Relaxed crystal structures

SnBi (P63/mmc), relaxed in r2SCAN+rVV10:
{"group": "P6_3/mmc", "cell": {"a": 4.463, "c": 17.269}, "sites": [["Sn", "4f", "1/3", "2/3", 0.1682], ["Bi", "4f", "1/3", "2/3", 0.588]]}

SnBi (R3m), relaxed in r2SCAN+rVV10:
{"group": "R3m", "cell": {"a": 4.482, "c": 25.38}, "sites": [["Sn", "3a", 0, 0, 0.0554], ["Sn", "3a", 0, 0, 0.9443], ["Bi", "3a", 0, 0, 0.2236], ["Bi", "3a", 0, 0, 0.4431]]}

NiBi (Pmma), relaxed in r2SCAN+rVV10:
{"group": "Pmma", "cell": {"a": 5.372, "b": 3.941, "c": 7.386}, "sites": [["Ni", "2a", 0, 0, 0], ["Ni", "2f", 0.25, 0.5, 0.1402], ["Bi", "2e", 0.25, 0, 0.3638], ["Bi", "2f", 0.25, 0.5, 0.7928]]}

PdBi (Pmma), no spin, relaxed in r2SCAN+rVV10:
{"group": "Pmma", "cell": {"a": 5.719, "b": 4.14, "c": 7.572}, "sites": [["Pd", "2a", 0, 0, 0], ["Pd", "2f", 0.25, 0.5, 0.1733], ["Bi", "2e", 0.25, 0, 0.4011], ["Bi", "2f", 0.25, 0.5, 0.801]]}

BiSb (R-3c), relaxed in r2SCAN+rVV10:
{"group": "R-3c", "cell": {"a": 11.504, "c": 51.921}, "sites": [["Bi", "12c", 0, 0, 0.0534], ["Bi", "36f", 0.1435, 0.4303, 0.0532], ["Bi", "36f", 0.4264, 0.2782, 0.0514], ["Sb", "12c", 0, 0, 0.6872], ["Sb", "36f", 0.5252, 0.9053, 0.0222], ["Sb", "36f", 0.8073, 0.7673, 0.0214]]}

AgBi (Pmma), no spin, relaxed in r2SCAN+rVV10:
{"group": "Pmma", "cell": {"a": 5.792, "b": 4.423, "c": 7.583}, "sites": [["Ag", "2a", 0, 0, 0], ["Ag", "2f", 0.25, 0.5, 0.1483], ["Bi", "2e", 0.25, 0, 0.4005], ["Bi", "2f", 0.25, 0.5, 0.7561]]}

BiAs (R-3c), relaxed in r2SCAN+rVV10:
{"group": "R-3c", "cell": {"a": 10.771, "c": 50.764}, "sites": [["Bi", "12c", 0, 0, 0.0502], ["Bi", "36f", 0.143, 0.4294, 0.0503], ["Bi", "36f", 0.4271, 0.2802, 0.0489], ["As", "12c", 0, 0, 0.686], ["As", "36f", 0.5244, 0.9047, 0.0209], ["As", "36f", 0.808, 0.7659, 0.0202]]}

BiAs (R3c), relaxed in r2SCAN+rVV10:
{"group": "R3c", "cell": {"a": 10.884, "c": 49.125}, "sites": [["Bi", "6a", 0, 0, 0.052], ["Bi", "18b", 0.143, 0.4295, 0.0527], ["Bi", "18b", 0.424, 0.2763, 0.0509], ["As", "6a", 0, 0, 0.688], ["As", "18b", 0.5263, 0.906, 0.0225], ["As", "18b", 0.8055, 0.7685, 0.021], ["Bi", "6a", 0, 0, 0.3081], ["Bi", "18b", 0.4755, 0.0952, 0.9727], ["Bi", "18b", 0.1926, 0.2308, 0.9737], ["As", "6a", 0, 0, 0.942], ["As", "18b", 0.8558, 0.5693, 0.9427], ["As", "18b", 0.5745, 0.7237, 0.9452]]}

BiAs (R32), relaxed in r2SCAN+D4:
{"group": "R32", "cell": {"a": 10.809, "c": 51.117}, "sites": [["Bi", "6c", 0, 0, 0.3002], ["Bi", "18f", 0.1428, 0.4295, 0.3], ["Bi", "18f", 0.4266, 0.2808, 0.2986], ["As", "6c", 0, 0, 0.9365], ["As", "18f", 0.524, 0.9039, 0.271], ["As", "18f", 0.8091, 0.766, 0.2704], ["Bi", "6c", 0, 0, 0.5552], ["Bi", "18f", 0.4761, 0.0958, 0.2214], ["Bi", "18f", 0.1926, 0.2327, 0.2223], ["As", "6c", 0, 0, 0.1928], ["As", "18f", 0.8569, 0.5712, 0.1926], ["As", "18f", 0.5747, 0.7199, 0.1936]]}

BiAs (R32), no spin, relaxed in r2SCAN+rVV10:
{"group": "R32", "cell": {"a": 10.81, "c": 50.513}, "sites": [["Bi", "6c", 0, 0, 0.3006], ["Bi", "18f", 0.1427, 0.4297, 0.3002], ["Bi", "18f", 0.4261, 0.2801, 0.2987], ["As", "6c", 0, 0, 0.9363], ["As", "18f", 0.5243, 0.904, 0.2708], ["As", "18f", 0.8091, 0.7665, 0.2701], ["Bi", "6c", 0, 0, 0.5552], ["Bi", "18f", 0.476, 0.0957, 0.2216], ["Bi", "18f", 0.1927, 0.232, 0.2225], ["As", "6c", 0, 0, 0.1923], ["As", "18f", 0.8568, 0.5711, 0.1923], ["As", "18f", 0.5751, 0.7204, 0.1934]]}

BiAs (R3), relaxed in r2SCAN+D4:
{"group": "R3", "cell": {"a": 10.801, "c": 50.884}, "sites": [["Bi", "3a", 0, 0, 0.0507], ["Bi", "9b", 0.1429, 0.4292, 0.0509], ["Bi", "9b", 0.4256, 0.2788, 0.0494], ["As", "3a", 0, 0, 0.687], ["As", "9b", 0.5249, 0.9049, 0.0217], ["As", "9b", 0.8073, 0.7675, 0.0207], ["As", "3a", 0, 0, 0.3141], ["As", "9b", 0.4759, 0.0956, 0.9794], ["As", "9b", 0.1908, 0.2343, 0.9801], ["Bi", "3a", 0, 0, 0.9501], ["Bi", "9b", 0.8569, 0.5706, 0.9503], ["Bi", "9b", 0.5728, 0.7193, 0.9516], ["Bi", "3a", 0, 0, 0.5504], ["Bi", "9b", 0.5707, 0.8572, 0.5508], ["Bi", "9b", 0.7206, 0.5737, 0.5492], ["As", "3a", 0, 0, 0.1868], ["As", "9b", 0.0955, 0.4754, 0.5217], ["As", "9b", 0.2341, 0.1932, 0.5207], ["Bi", "3a", 0, 0, 0.8065], ["Bi", "9b", 0.9044, 0.5242, 0.4714], ["Bi", "9b", 0.7673, 0.8072, 0.4723], ["As", "3a", 0, 0, 0.4422], ["As", "9b", 0.4296, 0.1433, 0.4423], ["As", "9b", 0.2785, 0.4263, 0.4442]]}

BiAs (R3), relaxed in r2SCAN+D4:
{"group": "R3", "cell": {"a": 10.82, "c": 62.756}, "sites": [["Bi", "3a", 0, 0, 0.9594], ["Bi", "9b", 0.1431, 0.4295, 0.9594], ["Bi", "9b", 0.4271, 0.2807, 0.9605], ["As", "3a", 0, 0, 0.6508], ["As", "9b", 0.5242, 0.9045, 0.983], ["As", "9b", 0.8083, 0.7656, 0.9835], ["As", "3a", 0, 0, 0.3493], ["As", "9b", 0.4757, 0.0956, 0.017], ["As", "9b", 0.1922, 0.2342, 0.0165], ["Bi", "3a", 0, 0, 0.0405], ["Bi", "9b", 0.8571, 0.5707, 0.0407], ["Bi", "9b", 0.5732, 0.7195, 0.0396], ["Bi", "3a", 0, 0, 0.7613], ["Bi", "9b", 0.5708, 0.8571, 0.7612], ["Bi", "9b", 0.7194, 0.5734, 0.7621], ["As", "3a", 0, 0, 0.4523], ["As", "9b", 0.0953, 0.4755, 0.7847], ["As", "9b", 0.2345, 0.1923, 0.7852], ["As", "3a", 0, 0, 0.1517], ["As", "9b", 0.9042, 0.5231, 0.8185], ["As", "9b", 0.7621, 0.8104, 0.8186], ["Bi", "3a", 0, 0, 0.8421], ["Bi", "9b", 0.4285, 0.143, 0.8419], ["Bi", "9b", 0.2862, 0.429, 0.8418], ["As", "3a", 0, 0, 0.5475], ["As", "9b", 0.2378, 0.1911, 0.8818], ["As", "9b", 0.0987, 0.4741, 0.8811], ["Bi", "3a", 0, 0, 0.2384], ["Bi", "9b", 0.7622, 0.8091, 0.9054], ["Bi", "9b", 0.6137, 0.0932, 0.9043]]}

BiAs (R3), no spin, relaxed in r2SCAN+rVV10:
{"group": "R3", "cell": {"a": 10.821, "c": 62.102}, "sites": [["Bi", "3a", 0, 0, 0.9592], ["Bi", "9b", 0.1432, 0.4297, 0.9593], ["Bi", "9b", 0.4268, 0.2799, 0.9604], ["As", "3a", 0, 0, 0.651], ["As", "9b", 0.5244, 0.9046, 0.9831], ["As", "9b", 0.8081, 0.7661, 0.9837], ["As", "3a", 0, 0, 0.3492], ["As", "9b", 0.4754, 0.0954, 0.017], ["As", "9b", 0.1924, 0.2337, 0.0164], ["Bi", "3a", 0, 0, 0.0409], ["Bi", "9b", 0.857, 0.5705, 0.041], ["Bi", "9b", 0.5736, 0.7203, 0.0398], ["Bi", "3a", 0, 0, 0.7611], ["Bi", "9b", 0.5707, 0.8571, 0.761], ["Bi", "9b", 0.7202, 0.5739, 0.762], ["As", "3a", 0, 0, 0.4524], ["As", "9b", 0.0951, 0.4753, 0.7848], ["As", "9b", 0.2341, 0.1926, 0.7854], ["As", "3a", 0, 0, 0.1516], ["As", "9b", 0.9041, 0.523, 0.8185], ["As", "9b", 0.7622, 0.8105, 0.8186], ["Bi", "3a", 0, 0, 0.8425], ["Bi", "9b", 0.4285, 0.143, 0.8422], ["Bi", "9b", 0.2864, 0.4291, 0.8421], ["As", "3a", 0, 0, 0.5474], ["As", "9b", 0.238, 0.1914, 0.8818], ["As", "9b", 0.099, 0.4739, 0.8811], ["Bi", "3a", 0, 0, 0.2387], ["Bi", "9b", 0.7623, 0.809, 0.9057], ["Bi", "9b", 0.6129, 0.0928, 0.9046]]}

BiAs (R3), relaxed in r2SCAN+rVV10:
{"group": "R3", "cell": {"a": 10.82, "c": 62.107}, "sites": [["Bi", "3a", 0, 0, 0.9592], ["Bi", "9b", 0.1432, 0.4297, 0.9593], ["Bi", "9b", 0.4268, 0.2799, 0.9604], ["As", "3a", 0, 0, 0.651], ["As", "9b", 0.5244, 0.9046, 0.9831], ["As", "9b", 0.8081, 0.7661, 0.9837], ["As", "3a", 0, 0, 0.3492], ["As", "9b", 0.4754, 0.0954, 0.017], ["As", "9b", 0.1924, 0.2337, 0.0164], ["Bi", "3a", 0, 0, 0.0408], ["Bi", "9b", 0.857, 0.5705, 0.041], ["Bi", "9b", 0.5736, 0.7203, 0.0398], ["Bi", "3a", 0, 0, 0.7611], ["Bi", "9b", 0.5707, 0.8571, 0.761], ["Bi", "9b", 0.7203, 0.5739, 0.762], ["As", "3a", 0, 0, 0.4524], ["As", "9b", 0.0951, 0.4753, 0.7848], ["As", "9b", 0.2341, 0.1926, 0.7854], ["As", "3a", 0, 0, 0.1516], ["As", "9b", 0.9041, 0.523, 0.8185], ["As", "9b", 0.7622, 0.8105, 0.8186], ["Bi", "3a", 0, 0, 0.8425], ["Bi", "9b", 0.4285, 0.1431, 0.8422], ["Bi", "9b", 0.2864, 0.4291, 0.8421], ["As", "3a", 0, 0, 0.5475], ["As", "9b", 0.238, 0.1914, 0.8818], ["As", "9b", 0.099, 0.4738, 0.881], ["Bi", "3a", 0, 0, 0.2386], ["Bi", "9b", 0.7622, 0.809, 0.9056], ["Bi", "9b", 0.6128, 0.0927, 0.9046]]}

BiAs (Pnma), relaxed in r2SCAN+rVV10:
{"group": "Pnma", "cell": {"a": 11.894, "b": 4.172, "c": 4.58}, "sites": [["Bi", "4c", 0.1324, 0.25, 0.1575], ["As", "4c", 0.8636, 0.25, 0.439]]}
